Relaxed point defects in Ga2Si2O7 (P21/c)

Each is one defect in a periodic cell, named by the atoms that it adds and removes. Nearby atoms may have rearranged, and its site needn't be the most stable one. Unless it was free, the lattice is the bulk crystal's, which may come from another functional.

O in place of one Si atom (Ga16O57Si15, charge +3, atomic moments summing to 0.8 μB), loosely relaxed in r2SCAN:
88
Lattice="-8.2912 0 -5.4146 1.1884 -9.4138 -5.3958 -1.1884 -9.4138 5.3958" pbc="T T T"
O -6.888 -7.462 -9.147
O -4.272 -9.176 -8.789
Ga -5.663 -8.102 -7.744
O -7.415 -5.523 -7.59
O -6.415 -9.71 -7.512
O -3.666 -11.379 -7.1
O -7.652 -6.455 -6.596
O -7.512 -15.98 -6.414
Si -7.359 -10.373 -6.399
Si -2.591 -10.381 -6.356
Ga -5.042 -12.391 -6.199
O -4.827 -4.84 -6.191
O -4.887 -14.229 -6.081
O -8.193 -9.233 -5.629
O -5.549 -7.59 -5.631
O -3.555 -9.385 -5.542
O -1.632 -11.286 -5.381
O -6.351 -11.229 -5.424
O -6.361 -1.85 -5.351
Si -4.543 -8.491 -4.683
Ga -2.105 -6.406 -4.651
O -7.071 -4.655 -4.666
Ga -6.802 -15.711 -4.643
O -2.367 -14.026 -4.59
O -7.112 -13.716 -4.624
Si 0.286 -8.445 -4.48
Ga -6.562 -6.385 -4.533
O -2.352 -4.637 -4.484
O -4.262 -12.098 -4.4
O -4.296 -2.757 -4.273
O -3.595 -7.394 -3.905
O -7.994 -7.447 -3.762
O -7.894 -13.058 -3.667
Si -7.964 -3.773 -3.653
Si -3.238 -13.108 -3.615
Ga -5.637 -11.092 -3.558
O -5.36 -9.295 -3.568
Ga -0.857 -11.115 -3.507
O -0.642 -9.311 -3.51
Si -3.225 -3.74 -3.488
Ga -5.686 -1.671 -3.44
O -5.96 -15.917 -2.862
O -7.065 -12.246 -2.853
O -2.237 -12.172 -2.705
O -5.98 -6.56 -2.669
O -6.941 -2.908 -2.694
O -2.208 -2.747 -2.658
O -4.148 -14.001 -2.645
O -1.587 -6.783 -2.602
O -4.118 -4.652 -2.502
Ga -3.096 -7.83 -2.165
Ga -2.635 -17.125 -1.881
O -7.619 -9.487 -1.926
Ga -7.36 -7.683 -1.895
Si -0.324 -15.054 -1.804
Si -5.042 -15.021 -1.815
O -3.02 -9.553 -1.781
O -5.01 -11.415 -1.651
O -0.128 -11.399 -1.681
Si -5.07 -5.619 -1.654
Si -1.02 -6.149 -1.244
O -4.027 -16.076 -1.069
Ga -1.504 -12.433 -0.871
Si -8.532 -10.337 -0.922
O -4.046 -6.725 -0.942
O -1.258 -14.22 -0.813
Si -3.916 -10.47 -0.822
O -1.41 -4.711 -0.819
Ga -1.45 -2.908 -0.801
Ga -6.221 -12.471 -0.606
O -1.902 -16.888 0.018
O -2.833 -11.404 0.038
O -6.642 -7.516 -0.024
O -1.628 -7.2 -0.014
O -4.835 -9.563 0.152
Si -5.652 -8.423 0.923
Si -0.755 -8.406 0.853
Ga -3.256 -6.385 0.873
O -0.585 -12.074 0.987
O -0.667 -2.712 0.995
O -1.797 -9.285 1.668
O -4.584 -7.453 1.681
Ga -2.052 -11.084 1.931
O -0.641 -4.712 2.626
O -2.456 -6.654 2.689
O -4.035 -9.515 3.456
O -1.254 -11.356 3.695
O -1.184 -9.377 5.366

O in place of one Si atom (Ga16O57Si15, charge -1, atomic moments summing to 0.8 μB), loosely relaxed in r2SCAN:
88
Lattice="-8.2912 0 -5.4146 1.1884 -9.4138 -5.3958 -1.1884 -9.4138 5.3958" pbc="T T T"
O -6.911 -7.509 -9.176
O -5.827 -12.218 -8.047
Ga -6.182 -7.72 -7.354
O -6.466 -9.514 -7.297
O -3.73 -11.38 -7.033
O -7.483 -6.528 -6.576
O -7.578 -16.086 -6.437
Si -7.383 -10.358 -6.29
Si -2.662 -10.372 -6.292
O -4.771 -4.791 -6.189
Ga -5.092 -12.39 -6.11
O -1.668 -11.304 -5.362
O -3.558 -9.394 -5.392
O -5.501 -7.546 -5.43
O -6.405 -11.258 -5.344
O -6.408 -1.843 -5.286
O -6.588 -14.003 -4.737
Ga -6.801 -6.369 -4.689
Ga -6.775 -15.807 -4.609
O -2.317 -14.017 -4.611
Ga -2.063 -6.426 -4.608
O -7.039 -4.578 -4.593
Si -4.5 -8.466 -4.483
Si 0.32 -8.496 -4.544
O -4.288 -2.723 -4.36
O -4.285 -12.132 -4.336
O -8.156 -7.385 -3.785
O -3.475 -7.428 -3.729
Si -3.237 -13.154 -3.602
Si -7.972 -3.738 -3.604
Si -3.241 -3.73 -3.603
O -5.355 -18.727 -3.484
O -8.497 -13.249 -3.452
Ga -0.898 -11.124 -3.456
O -5.371 -9.337 -3.476
O -0.587 -9.344 -3.53
Ga -5.68 -1.698 -3.469
Ga -5.72 -11.146 -3.39
O -6.046 -6.568 -2.752
O -6.036 -16.019 -2.709
O -4.097 -14.161 -2.697
O -2.204 -12.256 -2.675
O -1.364 -6.713 -2.71
O -4.122 -4.692 -2.674
O -2.293 -2.768 -2.658
O -7.037 -11.847 -2.373
Si -0.337 -5.674 -1.966
Ga -2.66 -17.124 -1.9
O -2.848 -9.512 -1.877
O -7.645 -9.405 -1.914
Ga -2.722 -7.717 -1.908
Ga -7.384 -7.641 -1.933
O -2.924 -0.101 -1.883
Si -5.058 -15.067 -1.785
Si -0.32 -15.089 -1.799
Si -5.063 -5.647 -1.806
O -4.666 -11.482 -1.643
O -0.137 -11.385 -1.623
O -4.022 -16.099 -1.016
Si -8.479 -10.398 -0.981
O -4.049 -6.676 -1.022
O -1.101 -4.703 -0.977
Si -3.759 -10.387 -0.888
O -1.245 -14.234 -0.824
Ga -1.488 -12.452 -0.765
Ga -6.21 -12.374 -0.803
O -5.964 -4.768 -0.833
Ga -1.484 -2.943 -0.775
O -1.9 -16.944 -0.018
O -4.718 -9.427 -0.015
O -0.026 -9.369 -0.018
O -6.624 -7.518 -0.029
O -1.919 -7.474 -0.011
O -2.726 -11.253 0.07
O -3.535 -14.033 0.81
Ga -3.283 -6.411 0.799
Si -5.648 -8.471 0.89
Si -0.923 -8.414 0.912
O -0.75 -2.755 1.042
O -0.89 -12.309 1.154
O -4.609 -7.464 1.673
O -1.821 -9.281 1.912
O -0.978 -14.488 1.968
Ga -2.113 -11.078 1.994
O -2.508 -6.611 2.675
O -0.597 -4.725 2.684
O -1.33 -11.364 3.736
O -1.183 -9.434 5.307

O in place of one Si atom (Ga16O57Si15, charge -3, atomic moments summing to 0.9 μB), loosely relaxed in r2SCAN:
88
Lattice="-8.2912 0 -5.4146 1.1884 -9.4138 -5.3958 -1.1884 -9.4138 5.3958" pbc="T T T"
O -6.957 -7.734 -9.129
O -5.834 -12.26 -8.044
O -6.449 -9.611 -7.276
Ga -6.164 -7.826 -7.327
O -3.726 -11.366 -7.068
O -7.496 -6.685 -6.524
O -7.674 -15.878 -6.258
Si -7.434 -10.394 -6.258
Si -2.638 -10.41 -6.297
O -4.745 -4.745 -6.193
Ga -5.065 -12.389 -6.124
O -8.266 -9.265 -5.461
O -1.657 -11.406 -5.432
O -3.52 -9.437 -5.372
O -5.491 -7.618 -5.386
O -6.391 -11.265 -5.34
O -6.456 -1.804 -5.201
O -6.586 -13.825 -4.708
Ga -6.851 -6.468 -4.66
O -2.261 -14.038 -4.587
Si 0.29 -8.617 -4.61
Ga -2.082 -6.478 -4.597
O -7.026 -4.652 -4.576
O -4.249 -12.149 -4.38
Si -4.494 -8.552 -4.446
Ga -7.38 -15.525 -4.297
O -4.339 -2.754 -4.318
O -0.709 -9.43 -3.651
O -3.477 -7.49 -3.706
O -8.237 -7.346 -3.716
Si -3.221 -13.157 -3.62
Si -7.965 -3.78 -3.619
Si -3.219 -3.748 -3.639
O -6.419 -13.282 -3.494
Ga -0.884 -11.218 -3.514
O -5.36 -9.445 -3.469
O -5.386 -18.67 -3.419
Ga -5.894 -11.229 -3.388
Ga -5.717 -1.649 -3.442
O -6.14 -15.968 -2.697
O -1.336 -16.033 -2.693
O -4.069 -14.208 -2.732
O -2.24 -12.223 -2.694
O -1.333 -6.731 -2.746
O -6.091 -6.577 -2.708
O -4.076 -4.766 -2.727
O -2.256 -2.798 -2.723
O -7.274 -11.579 -2.117
Si -0.156 -5.738 -2.093
Ga -2.69 -17.143 -1.914
O -7.724 -9.243 -1.922
Ga -2.672 -7.717 -1.883
O -2.921 -0.111 -1.872
Si -5.086 -15.052 -1.807
Si -0.414 -15.014 -1.783
O -2.928 -9.503 -1.79
Si -5.044 -5.664 -1.83
O -4.818 -11.507 -1.705
O -0.137 -11.363 -1.705
Ga -7.46 -7.499 -1.71
Si -8.395 -10.467 -1.119
O -0.954 -4.731 -1.137
O -4.074 -16.122 -1.036
O -4.046 -6.69 -1.026
O -1.373 -14.134 -0.893
Si -3.922 -10.403 -0.906
O -5.889 -4.746 -0.859
Ga -1.447 -3.003 -0.887
Ga -6.297 -12.357 -0.707
Ga -1.493 -12.329 -0.661
O -4.936 -9.446 -0.077
O -1.902 -16.963 -0.04
O -6.708 -7.419 0.038
O -1.909 -7.441 -0.02
O -3.006 -11.341 0.061
O -3.521 -14.083 0.793
Ga -3.297 -6.435 0.796
O -0.651 -11.879 0.883
Si -5.757 -8.415 0.874
Si -0.935 -8.402 0.924
O -0.737 -2.836 0.983
O -4.613 -7.498 1.648
O -1.9 -9.287 1.823
Ga -1.97 -11.148 1.864
O -0.476 -14.645 2.074
O -0.619 -4.733 2.685
O -1.38 -11.337 3.682
O -1.197 -9.504 5.23

Ga in place of one O atom (Ga17O55Si16, charge +1), loosely relaxed in r2SCAN:
88
Lattice="-8.2912 0 -5.4146 1.1884 -9.4138 -5.3958 -1.1884 -9.4138 5.3958" pbc="T T T"
O -6.987 -7.633 -9.129
O -5.795 -12.185 -8.088
O -6.481 -9.55 -7.28
Ga -6.256 -7.748 -7.284
O -1.739 -9.419 -7.216
O -3.68 -11.257 -7.084
O -7.583 -6.642 -6.455
Si -7.47 -10.37 -6.334
Ga -5.047 -12.13 -6.217
Si -2.651 -10.287 -6.245
O -4.87 -14.022 -6.131
O -4.715 -4.742 -6.147
O -1.705 -11.311 -5.356
O -5.494 -7.486 -5.37
O -0.73 -7.538 -5.396
O -6.397 -1.834 -5.377
O -6.453 -11.208 -5.32
O -3.612 -9.399 -5.299
Ga -6.807 -16.423 -4.863
Ga -6.825 -6.326 -4.672
O -7.038 -4.523 -4.666
Ga -6.109 -14.313 -4.553
O -2.438 -13.989 -4.629
Ga -2.017 -6.383 -4.581
Si 0.213 -8.561 -4.51
O -2.291 -4.584 -4.474
Si -4.497 -8.375 -4.432
O -4.296 -2.709 -4.351
O -4.337 -12.027 -4.341
O -8.123 -7.484 -3.853
O -3.443 -7.357 -3.706
Si -7.892 -13.079 -3.598
Si -3.34 -13.131 -3.629
Si -7.965 -3.729 -3.627
Si -3.254 -3.695 -3.556
O -5.369 -18.696 -3.501
Ga -0.967 -11.211 -3.456
O -0.696 -9.424 -3.53
Ga -5.661 -1.651 -3.515
Ga -5.719 -10.981 -3.373
O -5.454 -9.162 -3.384
O -4.516 -14.145 -3.009
O -1.355 -15.924 -2.753
O -8.802 -14.177 -2.833
O -1.286 -6.63 -2.732
O -6.123 -6.443 -2.72
O -8.769 -4.775 -2.709
O -2.292 -2.702 -2.665
O -2.316 -12.347 -2.612
O -7 -12.157 -2.559
O -4.209 -4.562 -2.585
O -6.057 -16.153 -2.504
Ga -7.237 -7.912 -2.162
O -7.719 -9.668 -2.112
Ga -2.648 -17.053 -1.923
O -2.923 -9.468 -1.892
Ga -2.692 -7.651 -1.897
Si -0.294 -5.637 -1.86
Si -0.216 -15.177 -1.825
Si -5.116 -15.101 -1.758
Si -5.131 -5.569 -1.756
O -0.132 -11.476 -1.679
O -4.871 -11.317 -1.635
O -8.743 -6.956 -1.255
O -3.866 -15.873 -1.054
Si -8.587 -10.408 -0.988
O -4.11 -6.616 -1.017
Si -3.735 -10.404 -0.88
O -1.24 -4.761 -0.912
Ga -1.536 -2.975 -0.798
O -0.953 -14.292 -0.69
Ga -1.432 -12.527 -0.729
Ga -6.232 -12.374 -0.735
O -6.54 -7.969 -0.297
O -0.183 -9.404 -0.143
O -2.761 -11.401 -0.015
O -1.963 -7.444 -0.029
O -4.465 -9.532 0.245
Ga -3.307 -6.371 0.778
Si -5.552 -8.557 0.881
Si -0.973 -8.43 0.854
O -0.786 -2.784 1.043
O -0.673 -12.104 1.05
O -4.676 -7.391 1.643
Ga -2.09 -11.096 1.898
O -1.872 -9.285 1.868
O -1.335 -11.444 3.71
O -1.216 -9.426 5.303

Ga in place of one O atom (Ga17O55Si16, charge +3), loosely relaxed in r2SCAN:
88
Lattice="-8.2912 0 -5.4146 1.1884 -9.4138 -5.3958 -1.1884 -9.4138 5.3958" pbc="T T T"
O -6.917 -7.56 -9.174
Ga -6.191 -7.797 -7.331
O -3.633 -11.37 -7.129
O -6.416 -9.608 -7.104
O -7.599 -16.178 -6.501
O -7.581 -6.783 -6.468
Ga -4.962 -12.397 -6.317
Si -2.622 -10.366 -6.335
Si -7.437 -10.468 -6.235
O -4.645 -4.808 -6.182
O -3.482 -9.264 -5.598
O -6.562 -11.726 -5.469
O -5.417 -7.469 -5.482
O -1.741 -11.278 -5.298
O -8.265 -9.599 -5.173
Ga -7.515 -13.552 -5.043
O -7.008 -4.578 -4.762
Ga -6.77 -6.398 -4.679
Ga -6.794 -15.815 -4.589
Si -4.451 -8.452 -4.596
Si 0.288 -8.502 -4.551
Ga -2.059 -6.43 -4.65
O -4.292 -12.117 -4.418
O -4.18 -2.704 -4.341
O -3.409 -7.484 -3.766
O -8.144 -7.399 -3.777
O -5.39 -9.419 -3.735
Si -7.906 -3.737 -3.731
Si -3.269 -13.149 -3.649
Si -3.153 -3.772 -3.613
O -5.373 -18.675 -3.507
O -0.614 -9.333 -3.52
Ga -5.602 -1.652 -3.542
Ga -5.591 -11.168 -3.401
Ga -0.926 -11.113 -3.406
O -4.192 -14.202 -2.892
O -1.354 -15.793 -2.781
Si -8.581 -12.516 -2.818
O -6.004 -6.615 -2.788
O -1.302 -6.624 -2.77
O -4.072 -4.776 -2.781
O -6.95 -2.762 -2.801
O -6.072 -16.032 -2.724
O -8.639 -4.766 -2.735
O -6.976 -12.275 -2.624
O -2.283 -12.315 -2.622
O -2.243 -2.9 -2.497
O 0.484 -4.595 -2.442
Ga -2.573 -17.091 -1.981
Ga -2.635 -7.767 -1.975
Ga -7.347 -7.66 -1.961
Si -0.191 -15.081 -1.901
O -2.922 -9.571 -1.935
O -7.479 -9.465 -1.865
Si -5.019 -5.689 -1.859
Si -5.035 -15.106 -1.845
Si -0.371 -5.77 -1.722
O -4.82 -11.428 -1.641
O -0.271 -11.358 -1.607
O -3.931 -16.064 -1.098
O -3.977 -6.683 -1.063
Si -8.456 -10.317 -0.948
Si -3.844 -10.338 -0.88
O -5.929 -4.777 -0.893
O -0.807 -14.048 -0.774
Ga -6.156 -12.455 -0.708
Ga -1.671 -12.358 -0.686
O -1.364 -5.105 -0.637
Ga -2.065 -3.463 -0.401
O -1.882 -16.956 -0.086
O -1.902 -7.667 -0.062
O -7.545 -11.317 -0.007
O -4.802 -9.387 -0.04
O -6.621 -7.43 -0.035
O -2.871 -11.168 0.209
Ga -3.165 -6.398 0.678
O -3.469 -4.49 0.668
O -3.351 -13.98 0.777
Si -0.878 -8.472 0.948
Si -5.656 -8.388 0.882
O -0.601 -12.319 1.029
O -0.845 -2.847 1.017
O -4.526 -7.451 1.63
O -1.816 -9.12 2.095
Ga -2.724 -10.662 2.27
O -3.976 -9.618 3.397
O -1.068 -11.375 3.483
O -1.275 -9.511 5.269

Ga in place of one O atom (Ga17O55Si16, charge +5), loosely relaxed in r2SCAN:
88
Lattice="-8.2912 0 -5.4146 1.1884 -9.4138 -5.3958 -1.1884 -9.4138 5.3958" pbc="T T T"
O -6.622 -9.479 -7.339
O -3.585 -11.323 -7.076
Ga -6.073 -7.793 -7.093
O -7.671 -16.065 -6.497
O -1.382 -9.248 -6.469
O -7.503 -6.689 -6.477
Si -7.436 -10.387 -6.276
Ga -5.009 -12.331 -6.235
O -4.77 -14.249 -6.09
Si -2.657 -10.421 -6.088
O -4.616 -4.81 -6.15
O -6.402 -11.341 -5.39
O -3.696 -9.457 -5.378
O -1.703 -11.475 -5.305
O -8.323 -9.52 -5.255
O -5.466 -7.508 -5.326
O -6.383 -1.856 -5.33
Si -0.337 -8.91 -5.08
O -6.931 -4.539 -4.712
Ga -5.526 -15.172 -4.558
O -7.112 -14.172 -4.61
Ga -6.855 -6.365 -4.592
Ga -2.206 -6.413 -4.482
O -2.232 -4.608 -4.471
O -4.284 -12.171 -4.386
Si -4.545 -8.508 -4.392
O -4.252 -2.732 -4.346
Si -3.24 -13.224 -3.688
O -0.959 -9.462 -3.741
O -3.48 -7.5 -3.674
O -8.222 -7.404 -3.709
Si -7.858 -3.674 -3.724
Si -7.98 -13.187 -3.571
Si -3.208 -3.708 -3.544
Ga -5.587 -1.674 -3.487
O -5.29 -18.709 -3.415
Ga -0.926 -11.263 -3.412
Ga -5.653 -11.16 -3.441
O -5.464 -9.356 -3.415
O -4.381 -14.369 -3.104
O -8.78 -4.701 -2.882
O -6.104 -16.079 -2.686
O -1.364 -6.742 -2.668
O -6.116 -6.531 -2.705
O -6.901 -2.816 -2.681
O -2.274 -12.451 -2.615
O -6.987 -12.371 -2.62
O -4.15 -4.65 -2.624
O -2.253 -2.716 -2.627
Ga -2.673 -17.064 -2.126
Si -0.247 -15.058 -2.057
O -2.921 -9.651 -1.913
O -7.652 -9.477 -1.856
Ga -2.668 -7.867 -1.893
Ga -7.407 -7.694 -1.896
Si -5.064 -15.157 -1.77
Si -0.343 -5.802 -1.829
Si -5.034 -5.69 -1.808
O -4.874 -11.523 -1.678
O -0.196 -11.401 -1.637
O -3.885 -16.063 -1.055
O -4.038 -6.748 -1.061
Si -3.868 -10.469 -0.916
Si -8.561 -10.347 -0.877
O -1.1 -4.774 -0.903
O -1.061 -14.243 -0.849
Ga -1.462 -3.007 -0.795
Ga -6.252 -12.457 -0.688
Ga -1.551 -12.417 -0.737
O -4.831 -9.486 -0.087
O -1.874 -7.569 -0.062
O -0.019 -18.741 0.024
O -6.61 -7.434 0.002
O -2.863 -11.346 0.074
O -1.676 -16.665 0.295
Ga -0.31 -15.389 0.479
Ga -3.191 -6.432 0.639
O -3.512 -4.65 0.71
Si -5.672 -8.516 0.844
Si -0.945 -8.475 0.966
O -0.678 -2.683 1.006
O -0.74 -12.232 1.07
O -4.586 -7.505 1.579
Ga -2.069 -11.094 1.932
O -1.967 -9.258 1.961
O -0.645 -14.512 2.297
O -2.545 -6.524 2.553
O -1.286 -11.366 3.739

Ga in place of one O atom (Ga17O55Si16, charge -1), loosely relaxed in r2SCAN:
88
Lattice="-8.2912 0 -5.4146 1.1884 -9.4138 -5.3958 -1.1884 -9.4138 5.3958" pbc="T T T"
O -7.067 -9.426 -10.769
O -6.994 -7.467 -9.133
O -6.597 -9.469 -7.373
Ga -6.244 -7.7 -7.326
O -3.778 -11.388 -7.05
O -7.586 -6.645 -6.451
Si -2.729 -10.403 -6.278
Si -7.445 -10.268 -6.274
Ga -5.201 -12.509 -6.193
O -4.735 -4.815 -6.194
O -3.63 -9.427 -5.384
O -5.492 -7.54 -5.395
O -6.386 -1.887 -5.382
Ga -6.959 -13.774 -5.279
O -1.731 -11.331 -5.341
O -6.388 -10.845 -5.207
O -7.04 -4.563 -4.773
Ga -6.748 -15.959 -4.675
Ga -6.805 -6.374 -4.651
Ga -2.035 -6.41 -4.632
O -2.252 -13.97 -4.512
Si 0.27 -8.478 -4.488
Si -4.482 -8.442 -4.455
O -4.256 -2.769 -4.402
O -4.315 -12.098 -4.306
O -8.106 -7.509 -3.819
O -3.364 -7.463 -3.761
Si -7.965 -3.769 -3.723
Si -3.146 -3.777 -3.733
Si -3.269 -13.135 -3.592
O -5.339 -18.78 -3.504
Si -8.08 -12.978 -3.525
O -0.698 -9.346 -3.549
Ga -5.623 -1.746 -3.48
Ga -0.919 -11.147 -3.413
Ga -5.677 -11.017 -3.443
O -5.315 -9.199 -3.309
O -3.98 -4.948 -3.025
O -8.796 -4.893 -2.923
O -4.199 -14.166 -2.772
O -6.085 -6.514 -2.761
O -6.992 -2.839 -2.805
O -6.031 -16.112 -2.663
O -1.451 -15.902 -2.709
O -1.288 -6.593 -2.739
O -2.307 -2.826 -2.679
O -2.26 -12.26 -2.583
O -7.022 -12.141 -2.565
O 0.525 -4.586 -2.61
O -7.708 -9.596 -1.998
Ga -7.322 -7.807 -2.014
Ga -2.661 -17.154 -1.94
Si -0.233 -15.175 -1.909
O -2.839 -9.549 -1.893
Ga -2.593 -7.749 -1.941
Si -4.914 -5.685 -1.941
O -2.954 -0.131 -1.858
Si -5.057 -15.117 -1.806
Si -0.35 -5.631 -1.776
O -4.869 -11.387 -1.673
O -0.092 -11.413 -1.61
O -8.83 -6.941 -1.262
O -3.99 -6.762 -1.122
O -3.985 -16.088 -1.034
Si -8.584 -10.393 -0.919
Si -3.805 -10.395 -0.935
O -5.409 -4.672 -0.874
O -0.731 -14.124 -0.758
Ga -6.246 -12.431 -0.784
O -1.333 -4.817 -0.805
Ga -1.59 -3.015 -0.751
Ga -1.476 -12.396 -0.679
O -0.278 -9.368 -0.148
O -6.639 -7.716 -0.138
O -1.886 -16.938 -0.04
O -2.884 -11.328 0.045
O -4.661 -9.441 0.012
O -1.941 -7.418 -0.004
O -3.292 -13.968 0.684
Ga -3.345 -6.355 0.717
Si -5.638 -8.52 0.87
Si -0.99 -8.4 0.896
O -0.792 -2.765 1.035
O -0.867 -11.961 1.163
O -4.646 -7.451 1.631
O -1.936 -9.191 1.934
Ga -2.233 -10.99 2.006
O -1.423 -11.355 3.785

Ga in place of one O atom (Ga17O55Si16, charge -3), loosely relaxed in r2SCAN:
88
Lattice="-8.2912 0 -5.4146 1.1884 -9.4138 -5.3958 -1.1884 -9.4138 5.3958" pbc="T T T"
O -6.92 -7.747 -9.066
O -5.799 -12.107 -8.152
O -7.433 -14.083 -7.928
Ga -6.159 -7.702 -7.268
O -3.747 -11.432 -7.067
O -6.397 -9.521 -7.147
O -7.863 -16.193 -6.396
Si -2.701 -10.398 -6.369
O -7.553 -6.613 -6.444
Si -7.402 -10.399 -6.278
Ga -5.076 -12.419 -6.164
O -4.657 -4.894 -6.08
O -1.635 -11.267 -5.472
O -6.481 -11.424 -5.373
O -3.546 -9.446 -5.388
O -5.426 -7.505 -5.447
O -7.271 -14.229 -4.76
O -0.875 -7.705 -4.826
Ga -6.913 -16.002 -4.682
O -2.46 -13.919 -4.724
Ga -6.774 -6.372 -4.616
Ga -2.119 -6.37 -4.586
O -6.989 -4.545 -4.626
Si -4.451 -8.455 -4.509
O -4.303 -2.729 -4.373
O -4.388 -12.107 -4.329
O -8.096 -7.486 -3.802
Si -8.005 -13.319 -3.681
Si -0.112 -8.585 -3.7
O -3.438 -7.455 -3.726
Si -3.262 -13.071 -3.628
Ga -0.749 -10.928 -3.593
O -5.438 -9.317 -3.591
Si -7.928 -3.717 -3.618
Si -3.23 -3.739 -3.639
O -5.505 -18.666 -3.514
Ga -5.628 -1.646 -3.527
Ga -5.908 -11.135 -3.42
O -5.93 -6.556 -2.877
O -2.211 -12.109 -2.792
O -7.598 -10.434 -2.771
O -6.051 -15.972 -2.679
O -6.817 -12.747 -2.72
O -4.095 -4.674 -2.689
O 0.48 -4.723 -2.719
O -2.213 -2.838 -2.72
O -4.073 -14.075 -2.646
O -1.57 -6.233 -2.634
O -0.786 -8.566 -2.255
Ga -6.899 -8.25 -2.155
O -3.192 -0.195 -2.145
Ga -2.524 -17.26 -2.025
Si -0.298 -15.006 -1.874
O -3.219 -9.478 -1.939
Ga -2.511 -7.779 -1.922
Si -4.969 -15.103 -1.781
Si -5.042 -5.665 -1.841
O -0.117 -11.36 -1.718
Si -0.385 -5.622 -1.722
O -4.985 -11.399 -1.634
Si -8.356 -10.379 -1.334
O -3.896 -16.131 -1.058
O -4.008 -6.671 -1.053
O -1.319 -14.151 -0.975
Ga -1.526 -12.357 -0.903
Si -3.955 -10.375 -0.875
O -6.013 -4.782 -0.919
Ga -6.273 -12.542 -0.791
Ga -1.496 -2.992 -0.784
O -1.164 -4.771 -0.61
O -7.519 -11.218 -0.146
O -2.84 -11.274 -0.025
O -1.921 -7.552 -0.025
O -4.809 -9.469 0.14
O -0.026 -9.528 0.092
O -6.549 -7.333 0.139
O -3.53 -13.974 0.709
Ga -3.233 -6.302 0.697
Si -0.897 -8.45 0.883
O -0.718 -12.243 0.975
Si -5.664 -8.385 0.984
O -0.743 -2.797 1.032
O -4.516 -7.425 1.675
Ga -2.014 -11.187 1.877
O -1.818 -9.344 1.879
O -2.32 -6.311 2.346
O -1.337 -11.448 3.71
Ga -1.629 -8.534 4.253

Ga in place of one O atom (Ga17O55Si16, charge +2, atomic moments summing to 0.7 μB), loosely relaxed in r2SCAN:
88
Lattice="-8.2912 0 -5.4146 1.1884 -9.4138 -5.3958 -1.1884 -9.4138 5.3958" pbc="T T T"
O -7.038 -7.589 -9.085
O -5.782 -12.176 -8.117
O -6.477 -9.562 -7.266
O -1.696 -9.442 -7.218
Ga -6.272 -7.764 -7.241
O -3.654 -11.273 -7.12
O -7.524 -16.232 -6.515
O -7.594 -6.66 -6.433
Ga -5.036 -12.148 -6.295
Si -7.468 -10.389 -6.324
Si -2.63 -10.308 -6.267
O -4.76 -4.782 -6.221
O -4.866 -14.061 -6.145
O -6.459 -11.293 -5.353
O -1.71 -11.339 -5.359
O -5.468 -7.473 -5.407
O -0.727 -7.52 -5.402
O -6.394 -1.868 -5.39
O -3.604 -9.422 -5.338
Ga -6.836 -16.364 -4.705
O -7.033 -4.544 -4.66
O -2.406 -14.012 -4.628
Ga -2.046 -6.398 -4.587
Ga -6.818 -6.347 -4.648
Ga -5.981 -14.163 -4.541
Si 0.196 -8.544 -4.503
Si -4.488 -8.4 -4.468
O -2.308 -4.6 -4.512
O -4.377 -12.122 -4.374
O -4.282 -2.727 -4.379
O -8.142 -7.457 -3.797
O -3.451 -7.382 -3.72
Si -3.311 -13.153 -3.643
Si -7.98 -13.078 -3.573
Si -7.959 -3.728 -3.639
Si -3.247 -3.711 -3.568
Ga -5.638 -1.657 -3.551
O -5.386 -18.694 -3.525
Ga -0.962 -11.208 -3.468
O -0.717 -9.417 -3.545
O -5.454 -9.201 -3.455
Ga -5.705 -10.997 -3.415
O -4.505 -14.188 -3.042
O -8.815 -14.217 -2.833
O -1.318 -15.918 -2.716
O -1.306 -6.641 -2.728
O -6.104 -6.476 -2.715
O -8.774 -4.739 -2.69
O -2.278 -2.729 -2.672
O -6.088 -16.164 -2.622
O -2.329 -12.338 -2.623
O -6.991 -12.189 -2.615
O -4.204 -4.581 -2.601
Ga -7.302 -7.821 -2.07
O -7.666 -9.601 -2.018
Ga -2.608 -17.071 -1.916
O -2.934 -9.493 -1.921
Ga -2.694 -7.683 -1.907
Si -5.125 -15.144 -1.794
Si -0.225 -15.112 -1.784
Si -0.316 -5.669 -1.841
Si -5.102 -5.598 -1.763
O -4.878 -11.355 -1.67
O -0.166 -11.449 -1.679
O -3.912 -15.94 -1.074
Si -8.578 -10.388 -0.959
O -4.083 -6.633 -1.014
Si -3.773 -10.402 -0.909
O -1.232 -4.766 -0.899
Ga -1.52 -2.977 -0.801
O -0.981 -14.238 -0.662
Ga -1.479 -12.486 -0.737
Ga -6.227 -12.404 -0.749
O -6.547 -7.744 -0.179
O -0.122 -9.42 -0.065
O -2.798 -11.365 -0.002
O -1.936 -7.469 -0.032
O -4.56 -9.497 0.148
Ga -3.256 -6.388 0.781
Si -5.556 -8.515 0.9
Si -0.952 -8.43 0.882
O -0.773 -2.772 1.033
O -0.708 -12.099 1.055
O -4.619 -7.409 1.668
Ga -2.12 -11.067 1.909
O -1.87 -9.266 1.897
O -1.325 -11.408 3.71
O -1.182 -9.39 5.347
